Relaxed surfaces of Hf3Zn2Ga10Al (P4mm)

Miller indices refer to the conventional cell with roughly a = 3.9 Å, c = 16.9 Å. A slab's termination, or an adsorbate's site, needn't be the most stable one. Unless it was free, the lattice is the bulk crystal's, which may come from another functional.

A (001) slab (1 Al, 10 Ga, 3 Hf and 2 Zn atoms), relaxed in r2SCAN+rVV10 with the first 8 atoms held:
16
Lattice="3.9038 0 0 0 3.9038 0 0 0 30.299" pbc="T T F"
Ga 0 0 11.996
Hf 1.952 1.952 11.968
Ga 1.952 0 14.198
Ga 0 1.952 14.198
Al 1.952 1.952 16.267
Hf 0 0 16.438
Ga 1.952 0 18.439
Ga 0 1.952 18.439
Zn 1.952 1.952 7.556
Zn 0 0 7.83
Ga 1.952 0 9.772
Ga 0 1.952 9.772
Hf 0 0 20.446
Ga 1.952 1.952 20.665
Ga 1.952 0 22.761
Ga 0 1.952 22.761

A (114) slab (5 Al, 50 Ga, 15 Hf and 10 Zn atoms), relaxed in r2SCAN+rVV10 with the first 16 atoms held:
80
Lattice="5.5208 0 0 0 20.4261 0 0 0 24.4981" pbc="T T F"
Zn 0 2.479 12.145
Ga 1.38 5.121 12.202
Ga 4.141 5.121 12.202
Hf 2.76 7.729 12.237
Al 0 12.838 12.239
Hf 0 17.89 12.204
Ga 2.76 17.943 12.238
Ga 1.38 0.146 12.287
Ga 4.141 0.146 12.287
Ga 0 7.753 12.253
Ga 1.38 10.352 12.282
Ga 4.141 10.352 12.282
Hf 2.76 12.983 12.332
Ga 1.38 15.412 12.252
Ga 4.141 15.412 12.252
Zn 2.76 2.803 12.353
Ga 2.76 0.554 7.299
Al 0 16.047 7.294
Ga 1.355 18.601 7.317
Ga 4.166 18.601 7.317
Ga 1.384 8.226 7.367
Ga 4.137 8.226 7.367
Ga 0 11.17 7.447
Zn 0 5.9 7.56
Ga 1.451 13.498 7.613
Ga 4.07 13.498 7.613
Ga 1.333 3.365 7.681
Ga 4.187 3.365 7.681
Zn 2.76 5.692 7.713
Hf 2.76 10.708 7.742
Hf 2.76 16.142 7.736
Hf 0 0.717 7.783
Ga 0 19.379 9.823
Ga 1.383 6.678 9.896
Ga 4.138 6.678 9.896
Ga 2.76 9.109 9.875
Hf 0 9.273 9.871
Al 2.76 14.356 9.909
Ga 1.372 17.011 9.869
Ga 4.149 17.011 9.869
Ga 1.429 1.695 10.015
Ga 4.092 1.695 10.015
Zn 2.76 4.129 10.011
Zn 0 4.32 10.028
Ga 1.391 11.862 9.98
Ga 4.13 11.862 9.98
Hf 0 14.548 9.987
Hf 2.76 19.51 9.964
Zn 2.76 0.914 14.438
Zn 0 1.182 14.443
Ga 1.34 3.619 14.483
Ga 4.181 3.619 14.483
Hf 0 6.195 14.499
Hf 2.76 16.327 14.497
Ga 1.347 8.876 14.621
Ga 4.173 8.876 14.621
Al 2.76 11.399 14.631
Ga 0 16.424 14.603
Ga 1.357 18.93 14.566
Ga 4.164 18.93 14.566
Ga 2.76 6.514 14.713
Hf 0 11.441 14.685
Ga 1.401 13.85 14.663
Ga 4.12 13.85 14.663
Ga 1.439 1.888 16.717
Ga 4.082 1.888 16.717
Hf 2.76 4.601 16.689
Zn 0 19.996 16.672
Hf 0 14.801 16.813
Hf 2.76 9.892 16.899
Zn 2.76 19.701 16.909
Ga 1.41 7.32 17.021
Ga 4.11 7.32 17.021
Ga 1.413 17.323 17.047
Ga 4.107 17.323 17.047
Ga 0 5.002 17.231
Al 0 9.75 17.234
Ga 2.76 14.722 17.234
Ga 1.365 12.274 17.261
Ga 4.155 12.274 17.261

A (102) slab (3 Al, 30 Ga, 9 Hf and 6 Zn atoms), relaxed in r2SCAN+rVV10 with the first 20 atoms held:
48
Lattice="3.9038 0 0 0 18.875 0 0 0 27.4281" pbc="T T F"
Ga 0 7.157 11.904
Ga 0 16.679 11.942
Ga 1.952 2.58 11.969
Ga 1.952 12.01 11.965
Hf 1.952 9.172 12.82
Ga 1.952 18.61 12.82
Zn 0 4.649 12.908
Hf 0 14.05 12.892
Ga 0 1.773 13.746
Ga 1.952 6.35 13.681
Ga 0 11.202 13.742
Ga 1.952 15.871 13.719
Zn 1.952 3.49 14.526
Ga 0 8.39 14.608
Al 1.952 13.086 14.598
Hf 0 17.745 14.571
Ga 1.952 0.966 15.523
Ga 0 5.542 15.458
Ga 1.952 10.395 15.519
Ga 0 15.064 15.496
Ga 0 12.33 7.839
Ga 0 8.619 8.421
Ga 1.952 13.865 8.368
Hf 1.952 10.719 9.279
Hf 0 15.657 9.348
Zn 0 5.99 9.472
Ga 1.952 17.644 9.968
Ga 1.952 7.776 10.05
Ga 0 3.399 10.212
Ga 0 12.832 10.343
Zn 1.952 5.145 11.023
Ga 0 9.84 10.997
Hf 0 0.575 11.089
Al 1.952 14.807 11.073
Hf 1.952 7.544 16.331
Ga 1.952 17.031 16.341
Zn 0 3.001 16.456
Hf 0 12.4 16.564
Ga 1.952 4.73 17.203
Ga 1.952 14.295 17.262
Ga 0 0.322 17.356
Ga 0 9.37 17.362
Zn 1.952 2.085 17.958
Al 1.952 10.921 18.13
Hf 0 16.278 18.052
Ga 1.952 18.275 18.925
Ga 0 13.406 19.297
Ga 1.952 15.029 19.791

A (113) slab (5 Al, 50 Ga, 15 Hf and 10 Zn atoms), relaxed in r2SCAN+rVV10 with the first 28 atoms held:
80
Lattice="5.5208 0 0 2.7604 19.0758 0 0 0 27.1584" pbc="T T F"
Ga 4.141 15.504 11.553
Ga 6.901 15.504 11.553
Al 2.76 12.948 11.853
Hf 5.521 13.103 11.928
Ga 4.141 10.485 12.198
Ga 6.901 10.485 12.198
Ga 2.76 7.903 12.486
Hf 5.521 7.877 12.473
Ga 1.38 5.284 12.756
Ga 4.141 5.284 12.756
Zn 2.76 2.654 13.021
Zn 5.521 3.002 13.188
Ga 1.38 0.356 13.446
Ga 4.141 0.356 13.446
Ga 2.76 16.816 13.717
Hf 5.521 16.76 13.69
Ga 4.141 14.306 14.04
Ga 6.901 14.306 14.04
Al 5.521 11.75 14.34
Hf 2.76 11.904 14.414
Ga 1.38 9.287 14.685
Ga 4.141 9.287 14.685
Hf 2.76 6.679 14.96
Ga 5.521 6.704 14.972
Ga 1.38 4.086 15.243
Ga 4.141 4.086 15.243
Zn 5.521 1.456 15.507
Zn 2.76 1.804 15.675
Ga 2.761 9.824 7.205
Ga 1.353 7.478 7.726
Ga 4.169 7.48 7.727
Hf 5.522 9.953 7.651
Zn 2.762 5.242 8.042
Zn 5.521 5.104 8.254
Ga 5.52 0.057 8.42
Ga 1.432 2.843 8.491
Ga 4.093 2.842 8.485
Ga 4.168 16.786 8.756
Ga 6.871 16.786 8.757
Hf 2.76 0.268 8.898
Al 5.52 14.299 9.111
Ga 4.137 11.812 9.418
Ga 6.902 11.812 9.429
Hf 2.759 14.424 9.496
Hf 2.757 9.01 10.014
Ga 5.518 9.184 10.135
Ga 1.349 6.504 10.308
Ga 4.171 6.505 10.309
Zn 5.52 3.938 10.714
Zn 2.761 4.169 10.716
Ga 1.346 1.549 10.993
Ga 4.18 1.549 10.988
Ga 5.522 17.832 11.125
Hf 2.762 18.03 11.254
Ga 4.16 18.145 15.909
Ga 6.881 18.144 15.911
Hf 2.76 15.509 16.166
Ga 5.52 15.644 16.244
Ga 4.124 13.082 16.601
Ga 6.917 13.081 16.602
Al 2.76 10.677 16.889
Hf 5.52 10.708 16.914
Ga 1.376 8.156 17.09
Ga 4.142 8.157 17.09
Hf 5.522 5.423 17.43
Ga 1.313 2.685 17.742
Ga 4.212 2.682 17.739
Ga 2.762 5.254 17.836
Zn 2.759 0.334 17.919
Zn 5.52 0.072 18.19
Hf 5.521 14.297 18.624
Ga 4.105 16.819 18.57
Ga 6.936 16.817 18.568
Ga 2.76 14.264 19.072
Hf 2.761 9.439 19.288
Ga 1.348 7.006 19.424
Ga 4.174 7.006 19.424
Ga 4.153 11.862 19.384
Ga 6.891 11.863 19.385
Al 5.522 9.458 19.666

A (215) slab (7 Al, 70 Ga, 21 Hf and 14 Zn atoms), relaxed in r2SCAN+rVV10 with the first 42 atoms held:
112
Lattice="8.7292 0 0 0 19.2745 0 0 0 25.8831" pbc="T T F"
Zn 0.873 14.671 10.912
Hf 5.238 4.725 11.068
Ga 6.983 2.546 11.196
Ga 2.619 12.266 11.154
Hf 0 0.316 11.35
Hf 4.365 9.897 11.378
Ga 6.11 7.514 11.61
Ga 1.746 17.143 11.614
Al 7.856 5.274 11.769
Ga 5.238 12.661 11.933
Zn 3.492 14.722 11.865
Ga 0.873 2.941 11.975
Ga 2.619 0.655 12.157
Ga 6.983 10.267 12.17
Ga 0 7.909 12.389
Ga 4.365 17.538 12.393
Zn 6.11 15.462 12.468
Hf 1.746 5.516 12.625
Ga 7.856 13.056 12.711
Ga 3.492 3.337 12.753
Hf 5.238 1.106 12.907
Hf 0.873 10.688 12.935
Ga 2.619 8.304 13.167
Ga 6.983 17.934 13.171
Al 4.365 6.064 13.325
Zn 0 15.513 13.421
Ga 6.11 3.732 13.531
Ga 1.746 13.452 13.489
Ga 7.856 1.446 13.714
Ga 3.492 11.058 13.726
Ga 5.238 8.7 13.945
Ga 0.873 18.329 13.949
Zn 2.619 16.252 14.025
Hf 6.983 6.307 14.181
Ga 0 4.127 14.309
Ga 4.365 13.847 14.268
Hf 1.746 1.897 14.463
Hf 6.11 11.479 14.492
Ga 7.856 9.095 14.723
Ga 3.492 18.724 14.727
Al 0.873 6.855 14.882
Zn 5.238 16.304 14.978
Ga 1.828 5.271 7.694
Ga 0.057 7.048 7.84
Ga 6.277 15.011 7.779
Ga 5.217 0.792 7.936
Hf 3.429 3.035 8.048
Ga 0.87 10.835 8.012
Zn 8.072 12.912 8.115
Al 6.148 3.454 8.438
Hf 2.448 8.387 8.43
Zn 4.615 13.278 8.351
Ga 4.244 5.846 8.5
Ga 7.807 1.226 8.599
Ga 3.529 10.987 8.634
Ga 8.701 15.494 8.566
Hf 6.924 17.784 8.556
Ga 5.242 8.55 8.81
Zn 1.958 13.314 8.779
Ga 0.928 18.199 8.799
Ga 6.903 6.176 9.255
Ga 2.669 15.849 9.268
Ga 1.674 1.519 9.405
Ga 6.107 11.267 9.409
Hf 0.021 3.837 9.481
Hf 7.929 9.076 9.769
Hf 3.511 18.632 9.852
Ga 5.142 16.145 10.017
Ga 0.974 6.673 10.207
Al 2.611 4.402 10.261
Zn 6.851 13.919 10.313
Ga 4.358 2.083 10.369
Ga 8.725 11.874 10.497
Ga 6.105 0.012 10.566
Ga 1.746 9.715 10.589
Ga 3.515 7.164 10.833
Ga 7.913 16.791 10.963
Ga 6.904 14.273 14.894
Ga 2.584 4.562 15.152
Ga 0.003 11.817 15.239
Ga 4.381 2.13 15.294
Ga 1.697 9.534 15.333
Ga 6.071 19.221 15.395
Zn 7.892 17.081 15.551
Ga 0.982 14.822 15.791
Ga 5.215 4.981 15.851
Hf 3.453 7.212 15.872
Hf 7.003 2.781 16.007
Hf 2.604 12.3 16.038
Ga 4.546 9.991 16.281
Ga 0.001 0.553 16.512
Ga 3.421 15.108 16.554
Al 6.083 7.664 16.917
Ga 7.853 5.461 17.005
Ga 7.068 10.253 17.024
Ga 5.166 12.873 17.014
Ga 0.833 3.167 17.068
Zn 4.092 17.647 17.059
Ga 2.608 0.786 17.23
Hf 0.195 8.043 17.224
Hf 7.868 13.35 17.281
Ga 6.09 15.692 17.396
Hf 3.529 3.412 17.461
Zn 1.438 17.869 17.621
Ga 1.728 5.703 17.651
Al 2.577 9.525 17.734
Zn 6.699 18.305 17.761
Ga 0.636 11.097 17.9
Ga 8.642 16.008 17.996
Ga 5.241 1.106 18.067
Ga 4.389 6.001 18.249
Ga 6.077 4.044 18.312

A (113) slab (5 Al, 50 Ga, 15 Hf and 10 Zn atoms), relaxed in r2SCAN+rVV10 with the first 31 atoms held:
80
Lattice="5.5208 0 0 2.7604 19.0758 0 0 0 27.1633" pbc="T T F"
Ga 4.141 16.703 11.27
Ga 6.901 16.703 11.27
Al 5.521 14.147 11.57
Hf 2.76 14.301 11.645
Ga 4.141 11.684 11.916
Ga 6.901 11.684 11.916
Hf 2.76 9.075 12.191
Ga 5.521 9.101 12.203
Ga 1.38 6.483 12.473
Ga 4.141 6.483 12.473
Zn 5.521 3.852 12.738
Zn 2.76 4.2 12.906
Ga 1.38 1.555 13.163
Ga 4.141 1.555 13.163
Hf 2.76 17.958 13.407
Ga 5.521 18.015 13.434
Ga 4.141 15.504 13.757
Ga 6.901 15.504 13.757
Al 2.76 12.948 14.057
Hf 5.521 13.103 14.132
Ga 4.141 10.485 14.402
Ga 6.901 10.485 14.402
Ga 2.76 7.903 14.69
Hf 5.521 7.877 14.678
Ga 1.38 5.284 14.96
Ga 4.141 5.284 14.96
Zn 2.76 2.654 15.225
Zn 5.521 3.002 15.392
Ga 1.38 0.356 15.65
Ga 4.141 0.356 15.65
Hf 5.521 16.76 15.894
Ga 1.365 8.584 7.687
Ga 4.159 8.586 7.685
Zn 5.522 6.255 7.835
Zn 2.762 6.248 8.001
Ga 2.763 1.217 8.102
Ga 1.341 3.949 8.205
Ga 4.184 3.95 8.204
Ga 4.11 17.938 8.459
Ga 6.934 17.939 8.462
Hf 5.523 1.39 8.586
Al 2.761 15.433 8.786
Hf 5.521 15.597 9.214
Ga 2.76 10.693 9.387
Ga 4.202 12.988 9.383
Ga 6.84 12.988 9.382
Hf 5.52 10.197 9.688
Ga 1.415 7.632 10.116
Ga 4.105 7.633 10.115
Zn 2.763 5.058 10.439
Zn 5.523 5.279 10.459
Ga 1.415 2.708 10.676
Ga 4.109 2.707 10.673
Hf 2.761 0.133 10.938
Ga 2.761 19.035 10.851
Ga 2.76 16.879 15.956
Ga 4.156 14.297 16.321
Ga 6.885 14.297 16.321
Hf 2.759 11.893 16.649
Al 5.52 11.874 16.6
Ga 1.422 9.343 16.902
Ga 4.095 9.343 16.902
Hf 2.759 6.613 17.104
Ga 5.518 6.999 17.204
Zn 5.52 1.479 17.684
Ga 1.392 3.909 17.697
Ga 4.126 3.911 17.697
Zn 2.76 1.455 17.982
Hf 2.761 15.532 18.335
Ga 4.165 18.103 18.277
Ga 6.875 18.103 18.279
Ga 5.521 15.514 18.772
Hf 5.52 10.672 19.019
Ga 4.129 13.084 19.097
Ga 6.912 13.083 19.097
Ga 1.369 8.155 19.409
Ga 4.149 8.156 19.411
Al 2.759 10.6 19.375
Hf 5.52 5.674 19.469
Ga 2.759 5.873 19.994

A (215) slab (7 Al, 70 Ga, 21 Hf and 14 Zn atoms), relaxed in r2SCAN+rVV10 with the first 42 atoms held:
112
Lattice="8.7292 0 0 0 19.2745 0 0 0 25.7133" pbc="T T F"
Ga 6.983 6.328 10.845
Ga 2.619 15.957 10.849
Zn 4.365 13.88 10.924
Hf 0 3.935 11.081
Ga 1.746 1.755 11.209
Ga 6.11 11.475 11.167
Hf 7.856 9.107 11.391
Hf 3.492 18.799 11.363
Ga 0.873 6.723 11.623
Ga 5.238 16.352 11.627
Al 2.619 4.483 11.782
Ga 0 11.87 11.945
Zn 6.983 13.932 11.877
Ga 4.365 2.151 11.987
Ga 1.746 9.477 12.182
Ga 6.11 19.139 12.17
Ga 3.492 7.118 12.401
Ga 7.856 16.748 12.405
Zn 0.873 14.671 12.481
Hf 5.238 4.725 12.637
Ga 2.619 12.266 12.724
Ga 6.983 2.546 12.765
Hf 0 0.316 12.919
Hf 4.365 9.897 12.948
Ga 6.11 7.514 13.179
Ga 1.746 17.143 13.183
Al 7.856 5.274 13.338
Zn 3.492 14.722 13.434
Ga 0.873 2.941 13.544
Ga 5.238 12.661 13.502
Ga 2.619 0.655 13.726
Ga 6.983 10.267 13.739
Ga 0 7.909 13.958
Zn 6.11 15.462 14.037
Ga 4.365 17.538 13.962
Hf 1.746 5.516 14.194
Ga 3.492 3.337 14.322
Ga 7.856 13.056 14.28
Hf 5.238 1.106 14.476
Hf 0.873 10.688 14.504
Ga 2.619 8.304 14.736
Ga 6.983 17.934 14.74
Ga 7.947 15.792 7.617
Ga 5.308 4.493 7.713
Ga 3.544 6.281 7.838
Ga 1.107 13.932 7.791
Ga 8.686 0.057 7.899
Ga 4.381 9.954 7.995
Hf 6.908 2.247 8.058
Zn 2.654 11.844 8.105
Hf 5.946 7.592 8.44
Zn 7.679 12.789 8.38
Al 0.896 2.694 8.462
Ga 7.731 5.048 8.507
Ga 3.418 14.729 8.527
Hf 1.616 17.007 8.483
Ga 2.554 0.441 8.6
Ga 6.994 10.283 8.652
Ga 8.724 7.741 8.841
Zn 5.147 12.447 8.788
Ga 4.365 17.432 8.811
Ga 6.079 15.003 9.209
Ga 1.672 5.387 9.255
Ga 5.159 0.728 9.42
Hf 3.501 3.044 9.489
Ga 0.782 10.532 9.458
Hf 2.673 8.304 9.777
Hf 6.989 17.811 9.833
Ga 4.446 5.888 10.213
Ga 8.71 15.312 10.177
Al 6.095 3.602 10.276
Ga 7.848 1.277 10.375
Zn 1.7 13.099 10.363
Ga 3.507 11.081 10.524
Ga 5.232 8.907 10.607
Ga 0.861 18.467 10.562
Zn 8.638 15.621 14.78
Ga 1.643 13.49 14.893
Al 4.369 5.927 14.964
Ga 6.09 3.758 15.181
Ga 3.491 11.016 15.244
Ga 7.861 1.393 15.278
Ga 5.176 8.716 15.337
Ga 0.829 18.424 15.373
Zn 2.678 16.275 15.519
Hf 6.973 6.406 15.844
Ga 4.501 14.08 15.856
Hf 1.752 1.909 16.043
Ga 0.057 4.155 15.956
Hf 6.083 11.538 16.044
Ga 8.036 9.17 16.278
Ga 3.582 18.99 16.502
Ga 6.952 14.41 16.582
Ga 2.622 4.597 16.95
Al 0.832 6.794 17.012
Ga 1.824 9.436 17.027
Ga 8.653 12.069 17.009
Ga 4.292 2.407 17.147
Zn 7.765 16.975 17.105
Hf 3.666 7.215 17.24
Ga 0.854 14.862 17.233
Ga 6.135 19.257 17.223
Hf 2.627 12.557 17.272
Hf 7.06 2.624 17.512
Zn 5.092 16.946 17.545
Ga 5.255 4.934 17.642
Al 6.07 8.713 17.729
Zn 1.621 17.48 17.709
Ga 0.045 0.286 17.9
Ga 4.128 10.284 17.88
Ga 3.337 15.273 18.019
Ga 7.992 5.049 18.331

A (201) slab (6 Al, 60 Ga, 18 Hf and 12 Zn atoms), relaxed in r2SCAN+rVV10 with the first 34 atoms held:
96
Lattice="3.9038 0 0 0 34.59 0 0 0 26.593" pbc="T T F"
Zn 1.952 25.069 11.335
Zn 0 8.157 11.379
Ga 1.952 10.014 11.59
Ga 0 27.309 11.59
Ga 0 12.241 11.843
Hf 1.952 29.508 11.839
Ga 1.952 14.429 12.091
Ga 0 31.724 12.091
Hf 0 16.655 12.344
Al 1.952 33.779 12.325
Ga 0 1.348 12.57
Ga 1.952 18.643 12.57
Ga 1.952 3.456 12.809
Hf 0 20.688 12.802
Ga 0 5.68 13.062
Ga 1.952 22.975 13.062
Zn 1.952 7.553 13.275
Zn 0 25.232 13.318
Ga 0 9.794 13.529
Ga 1.952 27.089 13.529
Hf 1.952 11.992 13.779
Ga 0 29.316 13.782
Ga 0 14.208 14.031
Ga 1.952 31.503 14.031
Al 1.952 16.264 14.264
Hf 0 33.73 14.283
Ga 1.952 1.128 14.509
Ga 0 18.423 14.509
Hf 0 3.173 14.742
Ga 1.952 20.53 14.749
Ga 1.952 5.46 15.001
Ga 0 22.755 15.001
Zn 1.952 24.628 15.214
Zn 0 7.717 15.258
Ga 0 27.831 7.757
Ga 1.952 9.986 8.011
Ga 0 13.513 7.984
Ga 1.952 15.127 8.069
Hf 1.952 29.935 8.106
Ga 0 31.998 8.149
Zn 0 8.166 8.176
Al 1.952 33.74 8.252
Ga 0 1.747 8.423
Hf 0 17.122 8.434
Ga 1.952 19.235 8.436
Ga 1.952 3.583 8.663
Ga 0 5.752 9.024
Hf 0 21.292 9.046
Ga 1.952 23.557 9.084
Zn 0 25.553 9.227
Ga 1.952 27.493 9.613
Zn 1.952 7.801 9.731
Ga 0 10.392 9.651
Hf 1.952 12.452 9.82
Ga 0 29.633 9.945
Ga 1.952 31.913 10.213
Ga 0 14.749 10.251
Hf 0 34.17 10.333
Al 1.952 16.85 10.362
Ga 0 18.904 10.533
Ga 1.952 1.55 10.552
Hf 0 3.543 10.861
Ga 1.952 20.956 10.874
Ga 1.952 5.648 10.987
Ga 0 23.184 11.171
Ga 1.952 9.554 15.495
Ga 0 27.029 15.527
Ga 0 11.697 15.673
Hf 1.952 29.13 15.794
Ga 1.952 13.955 15.913
Ga 0 31.399 15.908
Al 1.952 33.445 16.25
Hf 0 16.17 16.3
Ga 1.952 18.138 16.431
Ga 0 0.919 16.535
Ga 1.952 3.048 16.667
Hf 0 20.172 16.696
Ga 0 5.283 16.942
Zn 0 24.823 16.879
Ga 1.952 22.129 17.076
Zn 1.952 7.219 17.291
Ga 1.952 26.636 17.287
Ga 0 9.303 17.535
Hf 1.952 11.572 17.529
Ga 0 29.671 17.839
Ga 0 13.584 17.973
Ga 1.952 31.28 18.104
Al 1.952 15.284 18.249
Hf 0 33.324 18.19
Zn 1.952 24.362 18.441
Hf 0 2.859 18.525
Ga 0 17.814 18.65
Ga 1.952 0.766 18.661
Ga 1.952 19.517 18.711
Ga 0 22.61 18.7
Ga 1.952 4.958 18.808

A (001) slab (1 Al, 10 Ga, 3 Hf and 2 Zn atoms), relaxed in r2SCAN+rVV10 with the first 8 atoms held:
16
Lattice="3.9038 0 0 0 3.9038 0 0 0 30.3161" pbc="T T F"
Ga 1.952 0 11.943
Ga 0 1.952 11.943
Al 1.952 1.952 14.012
Hf 0 0 14.184
Ga 1.952 0 16.185
Ga 0 1.952 16.185
Hf 0 0 18.243
Ga 1.952 1.952 18.306
Ga 1.952 0 7.465
Ga 0 1.952 7.465
Ga 0 0 9.563
Hf 1.952 1.952 9.767
Ga 1.952 0 20.503
Ga 0 1.952 20.503
Zn 1.952 1.952 22.449
Zn 0 0 22.681

A (203) slab (6 Al, 60 Ga, 18 Hf and 12 Zn atoms), relaxed in r2SCAN+rVV10 with the first 46 atoms held:
96
Lattice="3.9038 0 0 0 36.3096 0 0 0 28.8479" pbc="T T F"
Ga 1.952 12.906 11.905
Ga 0 31.061 11.905
Hf 0 1.344 12.09
Ga 1.952 19.558 12.11
Ga 0 8.071 12.32
Ga 1.952 26.225 12.32
Hf 0 15.027 12.628
Al 1.952 33.019 12.573
Ga 1.952 3.522 12.832
Ga 0 21.677 12.832
Hf 1.952 10.165 13.034
Ga 0 28.347 13.043
Ga 1.952 16.921 13.273
Ga 0 35.075 13.273
Zn 1.952 23.462 13.44
Zn 0 5.672 13.565
Ga 0 12.276 13.753
Ga 1.952 30.431 13.753
Hf 0 18.869 13.937
Ga 1.952 0.774 13.958
Ga 1.952 7.441 14.167
Ga 0 25.596 14.167
Al 1.952 14.235 14.42
Hf 0 32.552 14.476
Ga 0 2.893 14.68
Ga 1.952 21.047 14.68
Ga 0 9.563 14.89
Hf 1.952 27.691 14.881
Ga 0 16.291 15.121
Ga 1.952 34.446 15.121
Zn 1.952 4.677 15.288
Zn 0 23.198 15.412
Ga 1.952 11.647 15.601
Ga 0 29.802 15.601
Hf 0 0.085 15.785
Ga 1.952 18.299 15.805
Ga 0 6.811 16.015
Ga 1.952 24.966 16.015
Hf 0 13.767 16.323
Al 1.952 31.76 16.268
Ga 1.952 2.263 16.527
Ga 0 20.418 16.527
Hf 1.952 8.906 16.729
Ga 0 27.088 16.738
Ga 1.952 15.661 16.969
Ga 0 33.816 16.969
Ga 0 12.815 7.768
Ga 1.952 14.388 8.143
Ga 0 9.164 8.699
Hf 0 16.273 8.916
Ga 0 23.294 9.224
Ga 1.952 18.338 9.335
Hf 1.952 11.358 9.35
Ga 0 30.308 9.449
Zn 1.952 24.955 9.947
Ga 1.952 31.903 9.944
Zn 0 6.671 10.033
Ga 0 13.569 10.212
Hf 0 20.243 10.328
Ga 0 26.769 10.276
Ga 1.952 8.523 10.43
Al 1.952 15.634 10.743
Ga 1.952 22.3 10.759
Hf 0 33.796 10.804
Ga 0 4.129 11.015
Ga 0 10.655 11.151
Hf 1.952 28.91 11.152
Ga 1.952 35.802 11.182
Ga 0 17.607 11.337
Zn 1.952 5.962 11.635
Zn 0 24.363 11.839
Zn 1.952 22.275 17.011
Zn 0 4.378 17.257
Ga 1.952 29.166 17.399
Ga 0 10.896 17.522
Hf 0 17.653 17.624
Ga 1.952 35.856 17.618
Ga 1.952 6.172 17.82
Al 1.952 12.618 18.135
Ga 0 24.35 18.051
Hf 0 31.258 18.296
Ga 0 1.796 18.405
Hf 1.952 26.429 18.501
Ga 1.952 19.759 18.644
Zn 1.952 3.614 18.847
Ga 1.952 33.222 18.793
Zn 0 21.634 18.918
Ga 0 14.895 19.027
Ga 1.952 16.575 19.449
Ga 0 28.312 19.371
Hf 0 35.276 19.395
Ga 1.952 23.338 19.576
Al 1.952 29.893 19.951
Ga 1.952 1.048 20.069
Ga 0 32.531 20.898
Ga 1.952 34.187 21.24

A (214) slab (7 Al, 70 Ga, 21 Hf and 14 Zn atoms), relaxed in r2SCAN+rVV10 with the first 48 atoms held:
112
Lattice="8.7292 0 0 3.4917 18.5492 0 0 0 25.5718" pbc="T T F"
Ga 1.746 9.13 10.735
Hf 5.238 16.084 10.736
Hf 6.983 1.953 10.825
Ga 5.238 4.357 10.79
Ga 3.492 6.725 10.77
Zn 8.729 11.19 10.84
Ga 6.983 13.623 10.794
Ga 3.492 18.319 10.77
Ga 4.365 9.459 11.543
Zn 2.619 11.876 11.503
Ga 2.619 0.099 11.578
Al 0.873 2.44 11.569
Ga 7.856 4.685 11.599
Hf 6.11 7.08 11.568
Ga 9.602 13.952 11.602
Ga 7.856 16.354 11.568
Ga 5.238 0.427 12.387
Hf 3.492 2.61 12.442
Ga 1.746 5.014 12.408
Ga 8.729 7.382 12.387
Ga 6.983 9.788 12.352
Ga 3.492 14.28 12.411
Hf 10.475 16.741 12.353
Zn 5.238 11.847 12.457
Zn 7.856 12.533 13.121
Ga 7.856 0.756 13.196
Al 6.11 3.097 13.186
Ga 4.365 5.343 13.216
Hf 2.619 7.737 13.185
Ga 9.602 10.116 13.161
Ga 6.11 14.609 13.22
Ga 4.365 17.011 13.186
Ga 1.746 1.085 14.004
Ga 6.983 5.671 14.025
Ga 5.238 8.04 14.005
Ga 3.492 10.445 13.97
Ga 8.729 14.938 14.028
Hf 6.983 17.398 13.971
Hf 8.729 3.267 14.06
Zn 10.475 12.504 14.075
Zn 4.365 13.191 14.738
Ga 4.365 1.413 14.813
Al 2.619 3.755 14.804
Ga 9.602 6 14.834
Hf 7.856 8.395 14.803
Ga 6.11 10.774 14.778
Ga 11.348 15.266 14.837
Ga 9.602 17.669 14.803
Ga 10.484 16.857 7.375
Ga 3.588 2.769 7.504
Ga 5.144 12.14 7.569
Hf 5.192 0.526 7.674
Ga 8.621 8.096 7.681
Ga 1.806 4.516 7.771
Zn 7.061 10.204 7.844
Hf 3.519 14.56 7.803
Al 7.899 0.922 8.106
Ga 6.201 14.934 8.115
Ga 4.341 17.246 8.061
Ga 6.007 3.297 8.342
Ga 2.583 8.209 8.288
Zn 9.696 10.451 8.276
Hf 4.231 5.754 8.445
Ga 7.877 12.619 8.42
Ga 7.006 5.951 8.8
Ga 5.311 8.384 8.872
Ga 6.921 17.46 8.901
Ga 8.631 3.562 9.123
Ga 10.413 12.879 9.119
Hf 1.772 1.202 9.172
Zn 3.459 10.623 9.154
Hf 8.775 15.301 9.172
Hf 9.626 6.403 9.851
Ga 11.361 15.873 9.912
Ga 9.607 17.944 9.908
Al 4.364 1.687 9.992
Ga 2.701 3.943 10.102
Ga 7.791 8.782 10.069
Zn 6.03 11.15 10.075
Ga 4.441 13.29 10.075
Ga 3.442 6.386 15.482
Ga 8.623 11.16 15.479
Zn 6.987 13.238 15.458
Ga 5.289 15.689 15.511
Ga 6.966 1.794 15.613
Ga 1.729 8.652 15.572
Hf 3.532 18.129 15.605
Hf 5.202 4.017 15.802
Ga 6.264 6.741 16.449
Hf 4.318 9.087 16.395
Ga 2.65 11.566 16.442
Zn 9.598 13.806 16.373
Ga 7.772 16.044 16.63
Ga 6.071 18.456 16.699
Ga 0.868 2.177 16.798
Al 7.816 4.395 16.884
Hf 5.265 0.135 17.104
Ga 5.184 11.82 17.106
Hf 1.911 4.744 17.221
Zn 3.346 14.078 17.247
Ga 8.785 6.975 17.264
Ga 3.458 2.382 17.43
Ga 6.876 9.37 17.427
Ga 10.545 16.396 17.418
Hf 9.516 9.916 17.739
Zn 6.006 14.257 17.682
Al 4.321 6.097 17.874
Ga 7.912 12.336 17.947
Ga 4.484 16.41 17.945
Ga 7.808 0.676 18.026
Ga 6.118 2.632 18.078
Ga 2.395 7.681 18.134
